Relaxed structures from a DFT study of an O vacancy near the interface of Si4O5N2 on Si(001)

They can include metastable forms and reference structures, such as a clean host or a free molecule. Learned potentials proposed many of the starting structures, and made any amorphous part.

A periodic cell (H6N22O53Si154), relaxed in r2SCAN:
235
Lattice="11.5491 0 0 0 11.5491 0 -0.5436 -0.5228 28.8671" pbc="T T T"
O 10.927 7.283 0.142
O 0.393 11.329 0.285
O 3.302 11.296 0.318
Si 10.297 11.409 0.484
Si 2.231 3.489 0.557
Si 9.308 3.849 0.576
O 5.126 5.994 0.56
Si 4.569 7.513 0.639
Si 4.944 11.222 0.63
Si 5.189 3.248 0.755
Si 9.482 7.431 0.983
Si 2.27 7.567 0.99
Si 1.841 11.322 1.11
Si 9.564 1.781 1.798
O 5.547 8.034 1.836
Si 9.55 9.564 1.943
Si 5.445 5.195 1.999
Si 1.81 5.479 1.959
Si 5.49 1.447 2.107
Si 1.847 1.81 2.198
Si 9.374 5.513 2.231
Si 5.53 9.627 2.284
Si 1.814 9.394 2.366
Si 7.584 1.707 3.247
Si 11.363 1.851 3.389
Si 11.42 5.535 3.395
Si 7.37 5.583 3.394
Si 7.615 9.63 3.378
Si 3.639 5.537 3.479
Si 11.335 9.44 3.5
Si 3.702 1.711 3.605
Si 3.682 9.544 3.731
Si 7.495 3.636 4.721
Si 7.489 7.587 4.691
Si 7.581 -0.082 4.803
Si 11.383 3.691 4.843
Si 11.36 7.477 4.791
Si 11.367 11.438 4.766
Si 3.696 3.67 4.898
Si 3.692 7.489 4.86
Si 3.641 11.436 5.032
Si 9.416 3.691 6.149
Si 9.407 7.513 6.118
Si 1.746 3.673 6.227
Si 5.641 3.662 6.204
Si 1.732 7.522 6.178
Si 5.634 7.543 6.175
Si 1.669 11.428 6.242
Si 5.656 11.417 6.21
Si 9.478 11.434 6.177
Si 5.647 5.616 7.546
Si 9.419 5.619 7.533
Si 1.709 9.467 7.526
Si 5.614 9.473 7.543
Si 9.445 9.467 7.493
Si 1.724 1.773 7.606
Si 5.624 1.759 7.585
Si 9.455 1.785 7.56
Si 1.743 5.619 7.573
Si 3.679 1.751 8.918
Si 7.537 1.757 8.937
Si 3.697 5.629 8.913
Si 7.533 5.625 8.945
Si 11.353 5.627 8.924
Si 3.648 9.493 8.868
Si 7.539 9.484 8.9
Si 11.356 9.481 8.896
Si 11.364 1.776 8.953
Si -0.175 -0.164 10.308
Si 3.66 -0.169 10.283
Si 7.526 -0.162 10.315
Si -0.175 3.692 10.294
Si 3.685 3.676 10.262
Si 7.523 3.679 10.276
Si -0.174 7.586 10.271
Si 3.661 7.594 10.254
Si 7.533 7.581 10.278
Si 9.438 3.645 11.622
Si 1.77 3.662 11.639
Si 5.599 3.688 11.633
Si 9.463 7.61 11.633
Si 5.585 7.663 11.612
Si 1.763 -0.166 11.688
Si 5.567 -0.156 11.663
Si 9.457 -0.152 11.684
Si 1.748 7.564 11.657
Si 9.483 5.617 12.849
Si 5.541 5.7 12.855
Si 5.565 1.762 13.024
Si 1.754 5.592 12.968
Si 1.745 1.76 13.066
Si 9.444 1.763 13.065
Si 1.806 9.469 13.085
Si 5.617 9.53 13.116
Si 9.449 9.501 13.083
Si 7.52 5.782 14.054
Si -0.213 5.445 14.262
Si 3.694 5.683 14.316
Si 7.481 1.732 14.395
Si 3.674 1.822 14.446
Si -0.149 9.43 14.408
Si -0.182 1.718 14.456
Si 3.716 9.473 14.537
Si 7.555 9.639 14.526
Si 7.329 3.867 15.302
Si -0.121 7.374 15.539
Si 7.535 7.561 15.599
Si -0.178 -0.23 15.826
Si 3.74 -0.086 15.835
Si 3.611 3.82 15.758
Si -0.264 3.622 15.857
Si 3.735 7.485 15.881
Si 7.619 -0.001 16.083
Si 9.062 3.872 16.772
Si 5.621 4.458 16.814
Si 9.492 7.107 16.792
Si 1.687 6.896 16.945
Si 1.753 0.182 17.049
Si 5.784 6.814 16.956
H 1.731 1.681 17.06
Si 1.708 4.382 17.09
Si 5.575 -0.018 17.348
N 9.284 5.449 17.42
Si 9.688 -0.031 17.497
O 8.296 2.782 17.815
O 1.371 7.874 18.238
O 5.351 10.129 18.235
O 6.03 3.97 18.364
N 9.785 7.651 18.438
O 10.248 1.13 18.549
N 5.644 1.355 18.484
O 6.289 7.003 18.512
O 9.491 10.249 18.492
Si 6.891 2.619 18.642
O 2 3.718 18.575
Si 9.703 6.019 18.956
Si 1.848 -0.04 19.391
O 11.135 5.444 19.456
Si 9.406 8.953 19.457
O 3.412 8.68 19.587
Si 4.424 9.952 19.583
N 3.559 -0.091 19.669
Si 1.802 8.393 19.703
Si 4.535 1.332 19.859
Si 7.14 7.081 19.893
N 1.048 1.501 19.973
N 7.812 8.681 20.036
Si 10.87 1.338 20.053
Si 1.927 3.051 20.058
N 8.48 5.932 20.125
N 1.185 10.007 20.085
O 7.387 2.349 20.151
N 3.479 2.54 20.628
O 1.353 7.112 20.683
O 7.548 -0.279 20.823
Si 0.442 5.713 20.816
O 10.384 9.056 20.809
O 5.416 9.71 20.835
O 10.607 0.019 20.944
O 10.141 2.526 20.892
H 6.143 6.851 20.938
O 1.32 4.309 20.991
Si 7.02 9.761 21.087
Si -0.084 10.229 21.231
Si 7.041 1.204 21.272
N 5.363 1.181 21.415
Si 9.009 5.66 21.73
N 10.741 5.892 22.016
H 2.918 0.558 22.196
Si 3.882 1.661 22.157
O 8.62 4.174 22.233
Si 9.252 2.691 22.263
O 8.005 1.665 22.482
O 8.1 6.715 22.556
O 7.32 9.292 22.622
O 0.595 10.461 22.707
Si 7.229 7.831 23.321
O 5.644 7.435 23.361
O 10.182 2.461 23.553
O 3.934 2.172 23.712
H 1.219 4.715 23.684
Si 10.967 6.191 23.699
O 10.822 7.778 24.051
Si 1.023 10.964 24.232
H 7.108 4.391 24.298
N 0.86 5.461 24.267
O 3.23 8.096 24.326
O 9.661 5.563 24.445
O 2.459 0.142 24.553
O -0.023 0.549 24.691
Si 4.706 7.506 24.679
Si 10.422 1.684 24.945
N 7.836 7.76 24.921
Si 3.547 1.282 25.087
N 7.127 4.963 25.131
N 0.899 9.507 25.136
Si 8.395 6.1 25.303
Si 10.918 8.779 25.334
O 4.605 6.014 25.356
O 9.782 9.923 25.436
O 4.857 0.41 25.547
Si 2.2 8.484 25.541
O 9.132 0.936 25.578
N 5.37 8.612 25.817
Si 1.37 5.501 25.915
O 10.907 2.81 25.981
Si 7.048 8.83 26.037
N 7.243 10.555 26.022
Si 5.75 5.127 26.131
O 1.844 7.029 26.183
Si 8.873 11.024 26.231
O 2.461 4.332 26.251
Si 5.925 -0.067 26.692
N 5.138 3.629 26.729
O 10.911 7.908 26.695
O 2.953 9.344 26.672
Si 3.437 3.139 26.828
N 8.89 6.155 26.925
N 0.04 5.245 26.994
Si 4.455 9.085 27.176
Si -0.399 3.619 27.346
O 6.548 1.273 27.365
O 6.309 6.004 27.393
Si 10.485 6.505 27.404
O 7.449 8.367 27.549
O 9.22 11.022 27.82
Si 6.118 2.755 27.908
Si 7.636 6.777 27.931
N 5.101 10.518 27.893
O 0.722 2.765 28.127
O 4.401 7.866 28.216
O 7.469 3.464 28.445
O 9.941 3.648 28.387
H 1.218 7.308 28.501
N 3.208 2.864 28.585

A periodic cell (H6N22O53Si154, charge +2), relaxed in r2SCAN:
235
Lattice="11.5491 0 0 0 11.5491 0 -0.5436 -0.5228 28.8671" pbc="T T T"
N 3.736 3.641 0.044
O 10.892 7.287 0.192
O 0.402 11.353 0.313
Si 4.289 7.553 0.372
O 3.323 11.29 0.383
Si 10.307 11.441 0.518
Si 9.323 3.85 0.563
Si 4.97 11.225 0.65
Si 2.163 3.601 0.77
Si 5.225 3.405 0.936
Si 9.46 7.487 1.039
Si 2.107 7.662 1.052
Si 1.846 11.359 1.148
O 5.458 7.754 1.538
Si 9.585 1.802 1.828
Si 9.563 9.595 1.992
Si 1.75 5.574 2.074
Si 5.519 1.482 2.17
Si 9.412 5.523 2.227
Si 5.538 9.36 2.156
Si 1.846 1.825 2.276
Si 5.569 5.207 2.434
Si 1.776 9.459 2.444
Si 7.618 1.676 3.289
Si 11.359 1.852 3.445
Si 7.582 9.516 3.352
Si 11.393 5.576 3.492
Si 3.594 5.589 3.575
Si 7.537 5.566 3.59
Si 11.311 9.469 3.576
Si 3.717 1.691 3.654
Si 3.732 9.456 3.683
Si 7.537 3.551 4.817
Si 7.541 7.587 4.806
Si 7.556 11.384 4.783
Si 11.356 11.45 4.824
Si 3.724 3.646 4.941
Si 11.387 3.694 4.89
Si 11.353 7.508 4.866
Si 3.696 7.501 4.954
Si 3.689 11.36 5.007
Si 9.452 3.665 6.227
Si 1.727 7.522 6.239
Si 5.653 7.528 6.237
Si 9.438 7.52 6.221
Si 1.705 11.395 6.229
Si 5.668 11.388 6.227
Si 9.451 11.398 6.192
Si 5.66 3.648 6.255
Si 1.756 3.672 6.258
Si 1.757 1.741 7.599
Si 5.634 1.727 7.607
Si 9.45 1.738 7.591
Si 1.755 5.607 7.609
Si 5.663 5.599 7.593
Si 9.433 5.6 7.59
Si 1.72 9.469 7.561
Si 5.631 9.464 7.582
Si 9.457 9.471 7.559
Si -0.163 1.736 8.95
Si 3.691 1.726 8.933
Si 3.707 5.612 8.941
Si 3.659 9.48 8.889
Si 7.546 9.474 8.942
Si 11.375 9.475 8.932
Si 7.54 1.735 8.966
Si 7.546 5.608 8.987
Si 11.37 5.603 8.959
Si -0.155 -0.179 10.335
Si 7.531 -0.177 10.346
Si -0.162 3.654 10.297
Si 3.694 3.651 10.27
Si 7.529 3.655 10.299
Si -0.158 7.569 10.288
Si 3.67 7.582 10.266
Si 7.541 7.567 10.306
Si 3.67 11.361 10.3
Si 1.782 3.631 11.641
Si 9.452 3.617 11.627
Si 5.601 3.666 11.64
Si 5.587 7.649 11.62
Si 9.479 7.594 11.641
Si 1.78 -0.19 11.705
Si 5.571 -0.176 11.678
Si 9.47 -0.17 11.696
Si 1.761 7.543 11.666
Si 9.493 5.597 12.841
Si 5.533 5.681 12.846
Si 5.568 1.743 13.025
Si 1.768 5.567 12.96
Si 1.762 1.737 13.069
Si 9.456 1.74 13.07
Si 1.813 9.443 13.092
Si 5.623 9.508 13.122
Si 9.466 9.481 13.087
Si 7.515 5.769 14.022
Si -0.199 5.431 14.242
Si 3.699 5.655 14.317
Si -0.164 1.692 14.446
Si 7.485 1.712 14.381
Si 3.684 1.802 14.447
Si -0.138 9.408 14.415
Si 3.72 9.437 14.534
Si 7.567 9.605 14.516
Si 7.334 3.856 15.262
Si -0.122 7.349 15.534
Si 7.524 7.527 15.584
Si -0.156 -0.246 15.826
Si 3.748 -0.119 15.813
Si -0.244 3.607 15.816
Si 3.621 3.792 15.761
Si 3.733 7.458 15.88
Si 7.64 -0.033 16.048
Si 9.091 3.853 16.7
Si 5.639 4.431 16.792
Si 9.478 7.052 16.756
Si 5.776 6.779 16.947
Si 1.685 6.877 16.937
Si 1.779 0.18 17.045
H 1.766 1.678 17.067
Si 1.701 4.378 17.053
Si 5.593 -0.08 17.29
N 9.282 5.401 17.42
Si 9.692 -0.03 17.464
O 8.322 2.705 17.679
O 6.078 3.925 18.344
O 1.382 7.835 18.252
O 5.323 10.12 18.251
N 5.666 1.325 18.411
N 9.739 7.621 18.391
O 9.447 10.247 18.45
O 10.268 1.133 18.52
Si 6.951 2.573 18.541
O 6.256 6.94 18.518
O 1.953 3.718 18.556
Si 9.68 6 18.948
Si 1.843 -0.049 19.383
Si 9.342 8.928 19.374
O 11.114 5.456 19.485
O 3.402 8.683 19.627
Si 4.421 9.941 19.606
Si 4.566 1.304 19.742
Si 1.791 8.381 19.706
N 3.558 -0.084 19.751
Si 7.114 7.047 19.886
Si 10.873 1.338 20.026
N 1.061 1.496 19.986
O 7.557 2.285 20.011
Si 1.858 3.076 20.028
N 7.759 8.658 19.987
N 8.475 5.929 20.145
N 1.161 10.001 20.055
N 3.48 2.588 20.54
O 1.339 7.121 20.713
O 10.321 9.009 20.713
O 7.569 -0.319 20.786
Si 0.418 5.73 20.839
O 10.567 0.006 20.876
O 10.212 2.541 20.901
O 5.411 9.743 20.867
O 1.323 4.326 20.992
H 6.133 6.832 20.954
Si 7.024 9.729 21.07
Si -0.177 10.18 21.13
Si 7.21 1.202 21.161
N 5.505 1.342 21.266
Si 9.009 5.666 21.751
Si 4.232 2.12 21.956
N 10.741 5.899 22.064
O 8.652 4.164 22.25
Si 9.34 2.707 22.282
O 8.092 1.656 22.422
O 8.078 6.683 22.607
O 7.351 9.282 22.602
O 0.379 10.294 22.643
H 4.863 11.064 23.205
Si 7.226 7.841 23.337
O 5.627 7.488 23.372
O 3.85 1.858 23.461
O 10.25 2.476 23.58
H 1.592 5.413 23.707
Si 10.935 6.219 23.754
O 2.526 -0.301 24.028
Si 4.02 0.275 24.124
O 10.661 7.804 24.052
Si 0.955 10.817 24.072
O 3.193 8.093 24.338
H 7.096 4.415 24.409
N 0.855 5.585 24.381
O 9.661 5.558 24.531
O 0.15 0.564 24.595
Si 4.699 7.586 24.695
Si 10.591 1.686 24.949
N 7.802 7.807 24.95
N 0.82 9.463 25.093
N 7.125 5.012 25.222
Si 10.839 8.774 25.345
O 4.623 6.11 25.402
Si 8.391 6.156 25.354
O 4.762 0.412 25.539
Si 2.166 8.548 25.543
O 9.743 9.947 25.477
O 9.293 0.97 25.611
N 5.352 8.741 25.8
O -0.407 2.775 25.995
Si 1.34 5.641 26.039
Si 7.039 8.937 26.042
N 7.243 10.679 26.021
Si 5.771 5.266 26.214
Si 8.895 -0.457 26.266
O 1.877 7.152 26.334
O 2.452 4.525 26.484
O 2.932 9.597 26.5
Si 5.905 0.045 26.68
O 10.881 7.918 26.714
N 5.084 3.853 26.914
N -0.02 5.285 27.028
N 8.841 6.237 26.984
Si 4.387 9.292 27.101
O 6.455 1.44 27.284
Si -0.364 3.624 27.364
O 6.271 6.191 27.468
Si 10.437 6.537 27.453
Si 3.556 4.249 27.645
O 7.45 8.507 27.562
O 9.205 -0.479 27.862
N 5.082 10.656 27.883
Si 6.049 2.861 27.977
Si 7.624 6.927 27.983
O 9.847 3.56 28.24
O 4.179 8.164 28.199
O 0.717 2.891 28.303
O 3.82 5.615 28.485
O 7.407 3.514 28.561
H 1.012 7.376 28.579

A periodic cell (H6N22O53Si154, charge +1, net moment 1 μB), relaxed in r2SCAN:
235
Lattice="11.5491 0 0 0 11.5491 0 -0.5436 -0.5228 28.8671" pbc="T T T"
N 3.738 3.626 0.044
O 10.899 7.263 0.191
O 0.414 11.338 0.334
Si 4.298 7.532 0.376
O 3.337 11.274 0.41
Si 10.318 11.425 0.528
Si 9.334 3.848 0.57
Si 4.984 11.203 0.673
Si 2.162 3.591 0.758
Si 5.225 3.404 0.944
Si 9.467 7.47 1.031
Si 2.112 7.661 1.044
Si 1.858 11.348 1.165
O 5.445 7.714 1.574
Si 9.589 1.793 1.829
Si 9.569 9.577 1.994
Si 1.753 5.57 2.065
Si 5.523 1.478 2.177
Si 9.421 5.518 2.236
Si 5.538 9.333 2.175
Si 1.85 1.822 2.277
Si 5.567 5.218 2.434
Si 1.782 9.446 2.454
Si 7.623 1.672 3.293
Si 11.363 1.848 3.446
Si 7.588 9.501 3.357
Si 11.402 5.574 3.495
Si 3.592 5.584 3.578
Si 7.54 5.559 3.591
Si 11.315 9.46 3.58
Si 3.72 1.689 3.657
Si 3.734 9.444 3.698
Si 7.54 3.548 4.82
Si 7.546 7.578 4.813
Si 7.558 11.378 4.783
Si 11.359 11.445 4.825
Si 3.723 3.643 4.944
Si 11.392 3.69 4.891
Si 11.357 7.503 4.873
Si 3.694 7.491 4.964
Si 3.689 11.357 5.01
Si 9.455 3.664 6.228
Si 1.728 7.52 6.25
Si 5.654 7.525 6.24
Si 9.442 7.516 6.226
Si 1.706 11.393 6.234
Si 5.67 11.386 6.228
Si 9.453 11.395 6.193
Si 5.66 3.647 6.255
Si 1.759 3.669 6.263
Si 1.758 1.74 7.604
Si 5.634 1.727 7.608
Si 9.452 1.737 7.591
Si 1.755 5.604 7.615
Si 5.662 5.597 7.595
Si 9.435 5.598 7.593
Si 1.721 9.47 7.567
Si 5.63 9.463 7.584
Si 9.458 9.47 7.561
Si 3.692 1.728 8.937
Si 3.708 5.613 8.946
Si 3.661 9.483 8.894
Si 7.546 9.477 8.942
Si 11.376 9.478 8.936
Si -0.163 1.738 8.952
Si 7.54 1.737 8.964
Si 7.545 5.609 8.987
Si 11.37 5.604 8.963
Si -0.155 -0.175 10.338
Si 3.671 -0.184 10.305
Si 7.53 -0.173 10.345
Si -0.162 3.658 10.3
Si 3.695 3.654 10.276
Si 7.527 3.659 10.297
Si -0.158 7.571 10.29
Si 3.67 7.584 10.271
Si 7.54 7.569 10.303
Si 1.78 3.638 11.646
Si 9.449 3.626 11.623
Si 5.603 3.671 11.645
Si 9.476 7.599 11.638
Si 5.589 7.653 11.624
Si 1.779 -0.182 11.708
Si 5.573 -0.169 11.682
Si 9.467 -0.162 11.695
Si 1.76 7.549 11.669
Si 9.489 5.604 12.838
Si 5.538 5.687 12.852
Si 5.569 1.751 13.031
Si 1.766 5.574 12.966
Si 1.759 1.745 13.074
Si 9.451 1.752 13.063
Si 1.811 9.45 13.093
Si 5.623 9.514 13.124
Si 9.46 9.486 13.08
Si 7.52 5.775 14.033
Si -0.206 5.44 14.242
Si 3.701 5.665 14.317
Si -0.177 1.705 14.441
Si 7.49 1.724 14.384
Si 3.684 1.808 14.45
Si -0.147 9.419 14.407
Si 3.719 9.451 14.534
Si 7.568 9.618 14.516
Si 7.336 3.864 15.276
Si -0.127 7.362 15.527
Si 7.53 7.542 15.588
Si -0.181 -0.234 15.812
Si 3.739 -0.111 15.816
Si -0.255 3.618 15.817
Si 3.622 3.803 15.759
Si 3.736 7.47 15.878
Si 7.637 -0.019 16.044
Si 9.085 3.867 16.726
Si 5.638 4.447 16.799
Si 9.483 7.075 16.771
Si 1.683 6.887 16.926
Si 1.75 0.183 17.019
H 1.744 1.683 17.02
Si 1.696 4.388 17.043
Si 5.782 6.798 16.953
Si 5.598 -0.051 17.284
N 9.288 5.423 17.42
Si 9.683 -0.028 17.476
O 8.328 2.742 17.725
O 1.369 7.844 18.231
O 5.386 10.117 18.208
O 6.083 3.96 18.341
N 5.669 1.362 18.363
N 9.751 7.637 18.404
O 10.246 1.127 18.532
O 1.932 3.736 18.533
O 6.277 6.968 18.514
O 9.457 10.243 18.451
Si 6.936 2.595 18.566
Si 9.69 6.014 18.955
Si 1.843 -0.037 19.35
Si 9.364 8.941 19.404
O 11.122 5.464 19.476
Si 4.432 9.96 19.54
N 3.567 -0.079 19.57
O 3.417 8.688 19.552
Si 4.55 1.352 19.709
Si 1.81 8.387 19.683
N 1.046 1.503 19.948
Si 7.126 7.067 19.894
Si 10.869 1.335 20.038
Si 1.908 3.063 20.007
N 7.781 8.671 20.01
N 1.186 10.005 20.043
O 7.472 2.3 20.054
N 8.483 5.942 20.144
N 3.495 2.573 20.489
O 1.357 7.122 20.686
O 10.358 9.02 20.733
O 7.572 -0.299 20.803
Si 0.444 5.722 20.826
O 5.402 9.733 20.815
O 10.599 -0.001 20.9
O 10.162 2.514 20.909
H 6.137 6.843 20.95
O 1.329 4.315 20.971
Si 7.008 9.757 21.065
Si -0.123 10.187 21.149
N 5.391 1.215 21.243
Si 7.074 1.199 21.192
Si 9.015 5.665 21.749
H 2.906 0.587 21.971
Si 3.907 1.672 21.97
N 10.755 5.891 22.054
O 8.637 4.174 22.244
Si 9.262 2.687 22.273
O 7.995 1.672 22.437
O 8.094 6.7 22.602
O 7.314 9.289 22.602
O 0.485 10.313 22.651
Si 7.223 7.846 23.329
O 5.631 7.464 23.388
O 4.017 1.966 23.581
O 10.176 2.467 23.581
H 1.404 4.951 23.736
Si 10.955 6.196 23.741
O 10.727 7.779 24.081
Si 0.992 10.85 24.111
Si 4.041 0.396 24.212
O 2.532 -0.211 24.26
H 7.054 4.449 24.373
N 0.869 5.54 24.362
O 3.206 8.11 24.358
O 9.659 5.559 24.509
O 0.099 0.56 24.579
Si 4.702 7.58 24.706
Si 10.554 1.687 24.939
N 7.813 7.809 24.944
N 0.832 9.483 25.122
N 7.124 5.009 25.212
Si 8.394 6.152 25.336
O 4.62 6.11 25.431
Si 10.863 8.773 25.359
O 9.752 9.938 25.476
O 4.791 0.445 25.647
O 9.28 0.968 25.647
Si 2.174 8.552 25.555
N 5.365 8.729 25.815
O -0.422 2.78 25.98
Si 1.348 5.618 26.017
Si 7.051 8.928 26.045
N 7.258 10.666 26.055
Si 5.777 5.254 26.212
Si 8.907 -0.472 26.276
O 1.847 7.139 26.307
O 2.459 4.506 26.481
O 2.935 9.548 26.568
Si 5.938 0.038 26.736
O 10.879 7.927 26.738
N 5.099 3.837 26.926
N -0.006 5.277 27.032
N 8.851 6.22 26.97
Si 4.412 9.272 27.123
O 6.507 1.415 27.377
Si -0.366 3.618 27.353
Si 10.446 6.527 27.446
O 6.283 6.162 27.48
Si 3.565 4.23 27.638
O 7.465 8.485 27.565
O 9.23 -0.505 27.873
N 5.112 10.626 27.925
Si 6.064 2.858 27.999
Si 7.637 6.905 27.973
O 9.85 3.549 28.242
O 4.24 8.137 28.227
O 0.716 2.877 28.293
O 3.815 5.594 28.492
O 7.408 3.536 28.594
H 1.013 7.387 28.575

A periodic cell (H6N22O53Si154, charge +2), relaxed in HSE06:
235
Lattice="11.5491 0 0 0 11.5491 0 -0.5436 -0.5228 28.8671" pbc="T T T"
N 3.746 3.643 0.047
O 10.902 7.267 0.182
O 0.409 11.346 0.341
Si 4.293 7.545 0.398
O 3.327 11.284 0.397
Si 9.342 3.833 0.58
Si 10.318 11.425 0.55
Si 4.966 11.209 0.678
Si 2.169 3.596 0.765
Si 5.227 3.408 0.953
Si 9.476 7.47 1.032
Si 2.108 7.651 1.066
Si 1.854 11.352 1.169
O 5.455 7.739 1.567
Si 9.594 1.791 1.849
Si 9.573 9.575 2.005
Si 1.753 5.563 2.082
Si 5.52 1.479 2.179
Si 9.42 5.516 2.235
Si 5.538 9.348 2.179
Si 1.853 1.825 2.281
Si 5.567 5.213 2.461
Si 1.782 9.449 2.458
Si 7.621 1.674 3.298
Si 7.59 9.511 3.361
Si 11.369 1.849 3.457
Si 11.398 5.57 3.503
Si 3.586 5.59 3.592
Si 7.548 5.569 3.602
Si 11.318 9.461 3.59
Si 3.72 1.692 3.663
Si 3.734 9.452 3.7
Si 7.538 3.551 4.822
Si 7.547 7.588 4.818
Si 7.559 11.383 4.789
Si 11.362 11.447 4.831
Si 3.729 3.645 4.95
Si 11.392 3.691 4.899
Si 11.358 7.502 4.876
Si 3.695 7.5 4.97
Si 3.69 11.361 5.016
Si 9.454 3.664 6.231
Si 5.656 7.528 6.244
Si 9.443 7.52 6.229
Si 1.707 11.394 6.237
Si 5.671 11.388 6.231
Si 9.455 11.398 6.196
Si 5.663 3.649 6.261
Si 1.761 3.671 6.266
Si 1.728 7.521 6.252
Si 1.758 1.741 7.605
Si 5.635 1.728 7.61
Si 9.452 1.739 7.593
Si 1.757 5.606 7.617
Si 5.663 5.6 7.597
Si 9.435 5.599 7.593
Si 1.721 9.471 7.569
Si 5.631 9.465 7.586
Si 9.459 9.473 7.561
Si 3.692 1.728 8.935
Si 3.709 5.614 8.946
Si 3.661 9.483 8.894
Si 7.548 9.477 8.941
Si 11.375 9.48 8.936
Si -0.163 1.739 8.951
Si 7.541 1.736 8.964
Si 7.546 5.611 8.987
Si 11.37 5.605 8.961
Si -0.156 -0.174 10.336
Si 3.67 -0.184 10.303
Si 7.531 -0.174 10.343
Si -0.161 3.658 10.296
Si 3.695 3.653 10.271
Si 7.528 3.658 10.293
Si -0.159 7.573 10.287
Si 3.67 7.584 10.269
Si 7.541 7.57 10.301
Si 1.781 3.638 11.64
Si 9.45 3.624 11.618
Si 5.604 3.668 11.636
Si 9.475 7.6 11.635
Si 5.59 7.653 11.619
Si 1.778 -0.182 11.704
Si 5.573 -0.171 11.676
Si 9.466 -0.163 11.692
Si 1.758 7.55 11.664
Si 9.489 5.603 12.83
Si 5.54 5.683 12.839
Si 5.569 1.749 13.021
Si 1.764 5.575 12.957
Si 1.757 1.746 13.066
Si 9.45 1.752 13.059
Si 1.811 9.45 13.088
Si 5.623 9.513 13.118
Si 9.458 9.486 13.077
Si 7.519 5.768 14.021
Si -0.208 5.439 14.234
Si 3.703 5.664 14.299
Si -0.178 1.708 14.433
Si 7.486 1.721 14.376
Si 3.683 1.807 14.437
Si -0.147 9.417 14.4
Si 3.72 9.447 14.526
Si 7.565 9.616 14.511
Si 7.333 3.86 15.27
Si -0.128 7.359 15.521
Si 7.526 7.533 15.571
Si 3.616 3.804 15.735
Si -0.181 -0.233 15.8
Si 3.741 -0.109 15.805
Si -0.265 3.62 15.807
Si 3.742 7.462 15.86
Si 7.63 -0.019 16.038
Si 9.073 3.864 16.728
Si 5.626 4.447 16.778
Si 9.476 7.065 16.753
Si 5.783 6.792 16.941
Si 1.691 6.878 16.903
Si 1.752 0.201 16.997
H 1.743 1.701 16.997
Si 1.693 4.386 17.015
Si 5.589 -0.051 17.286
N 9.283 5.421 17.419
Si 9.679 -0.026 17.456
O 8.309 2.75 17.742
O 1.398 7.824 18.223
O 5.361 10.129 18.221
O 6.044 3.95 18.324
N 5.663 1.35 18.388
N 9.73 7.64 18.386
O 9.451 10.25 18.437
O 10.24 1.125 18.521
O 1.934 3.736 18.511
O 6.28 6.97 18.503
Si 6.913 2.606 18.567
Si 9.678 6.024 18.945
Si 1.836 -0.031 19.326
Si 9.353 8.947 19.379
O 11.108 5.477 19.477
N 3.553 -0.075 19.612
O 3.417 8.691 19.579
Si 4.423 9.964 19.554
Si 4.546 1.34 19.715
Si 1.813 8.381 19.67
N 1.039 1.509 19.938
Si 7.124 7.08 19.88
Si 10.861 1.334 20.019
Si 1.887 3.074 19.979
N 7.774 8.689 20.001
N 1.183 10.005 20.017
O 7.415 2.331 20.074
N 8.48 5.96 20.145
N 3.478 2.576 20.484
O 1.353 7.128 20.684
O 10.353 9.024 20.708
O 7.544 -0.278 20.825
Si 0.438 5.731 20.813
O 5.396 9.752 20.83
O 10.603 0 20.885
O 10.147 2.495 20.907
O 1.325 4.324 20.948
H 6.139 6.864 20.945
Si 7.004 9.765 21.062
Si -0.129 10.186 21.106
Si 7.054 1.22 21.206
N 5.362 1.217 21.297
Si 9.022 5.676 21.741
Si 3.872 1.704 21.938
H 2.879 0.626 22.053
N 10.761 5.905 22.052
O 8.66 4.182 22.243
Si 9.259 2.688 22.269
O 7.974 1.698 22.446
O 8.099 6.696 22.61
O 7.31 9.29 22.598
O 0.486 10.328 22.621
Si 7.227 7.845 23.32
O 5.634 7.471 23.381
O 3.993 2.024 23.598
O 10.167 2.44 23.579
H 1.582 5.321 23.696
Si 10.954 6.205 23.738
O 10.71 7.791 24.065
Si 0.927 10.829 24.087
O 2.524 -0.192 24.227
O 3.213 8.096 24.346
H 7.069 4.458 24.363
N 0.869 5.556 24.373
Si 3.76 0.719 24.481
O 9.674 5.564 24.517
O 0.127 0.576 24.588
Si 4.713 7.572 24.7
Si 10.546 1.688 24.945
N 7.81 7.807 24.938
N 0.839 9.472 25.095
N 7.136 5.008 25.207
Si 8.401 6.155 25.331
O 4.637 6.103 25.416
Si 10.863 8.756 25.355
O 4.853 0.361 25.515
Si 2.183 8.539 25.543
O 9.77 9.931 25.494
O 9.292 0.943 25.649
N 5.363 8.725 25.814
O -0.427 2.767 25.991
Si 1.35 5.626 26.026
Si 7.05 8.908 26.047
N 7.269 10.651 26.058
Si 5.792 5.254 26.209
O 1.873 7.144 26.316
Si 8.923 11.061 26.298
O 2.474 4.527 26.492
O 2.944 9.576 26.515
Si 5.968 0.002 26.75
O 10.907 7.91 26.724
N 5.097 3.843 26.921
N -0.008 5.271 27.019
N 8.859 6.233 26.962
Si 4.399 9.266 27.116
O 6.439 1.427 27.313
Si -0.358 3.614 27.363
Si 10.452 6.523 27.445
O 6.299 6.158 27.472
O 7.457 8.479 27.564
Si 3.575 4.258 27.66
N 5.08 10.641 27.898
O 9.22 11.039 27.891
Si 6.056 2.864 28.001
Si 7.648 6.902 27.974
O 4.187 8.158 28.228
O 0.742 2.886 28.283
O 9.873 3.552 28.267
O 3.846 5.612 28.508
O 7.43 3.482 28.57
H 1.021 7.362 28.589
